Relaxed structures from a DFT study of the aqueous cleavage of the V-O bond of VO(OH)2-OVO(OH)2 (a cluster model of V2O5) by acid hydrolysis with H3O⁺; 3 further explicit waters, hydrolysis

They can include metastable forms and fragments. Learned potentials proposed many of the starting structures.

The reactants' complex (13 H, 11 O and 2 V atoms, charge +1, singlet), relaxed in B3LYP-D4 in a continuum of water:
26
pbc="F F F"
O 1.706 -3.373 1.452
V 1.087 -2.073 0.809
O 2.229 -1.361 -0.365
O -0.442 -2.48 -0.049
O 0.755 -0.924 2.064
V 0.075 0.757 2.365
O -1.491 0.744 1.946
O 0.294 1.199 4.091
O 0.898 1.826 1.422
O -1.25 -0.774 -1.849
O 1.099 0.265 -2.247
O 0.166 2.329 -0.943
O -2.207 1.265 -0.59
H 3.081 -1.79 -0.561
H -0.761 -3.398 -0.103
H -0.444 1.05 4.706
H 0.608 1.613 -1.506
H -1.023 -1.473 -1.152
H -2.11 1.099 0.385
H -1.73 -0.011 -1.371
H 1.646 -0.294 -1.641
H -0.353 -0.393 -2.14
H 0.507 2.18 0.029
H -0.808 2.07 -0.905
H 1.557 0.306 -3.101
H -3.089 1.639 -0.743

The products' complex (13 H, 11 O and 2 V atoms, charge +1, singlet), relaxed in B3LYP-D4 in a continuum of water:
26
pbc="F F F"
O 1.168 1.042 -1.086
V 0.358 2.167 0.046
O 1.369 3.585 0.346
O 0.078 1.303 1.564
O -1.027 2.559 -0.598
V -1.932 -1.68 0.177
O -3.063 -2.73 0.482
O -1.973 -0.4 1.429
O -0.328 -2.478 0.203
O 1.946 -1.171 0.068
O -0.489 0.224 -2.996
O 2.237 -0.206 2.387
O -2.262 -1.028 -1.412
H 1.084 4.488 0.118
H -0.734 0.723 1.62
H -2.617 -0.437 2.159
H -0.24 -3.437 0.348
H 2.125 -0.855 1.046
H 1.095 -1.712 0.1
H 1.711 -0.325 -0.438
H 0.628 0.757 -1.879
H -0.141 -0.392 -3.663
H 2.025 -0.816 3.112
H 1.463 0.399 2.309
H -0.903 0.944 -3.501
H -1.578 -0.522 -1.943
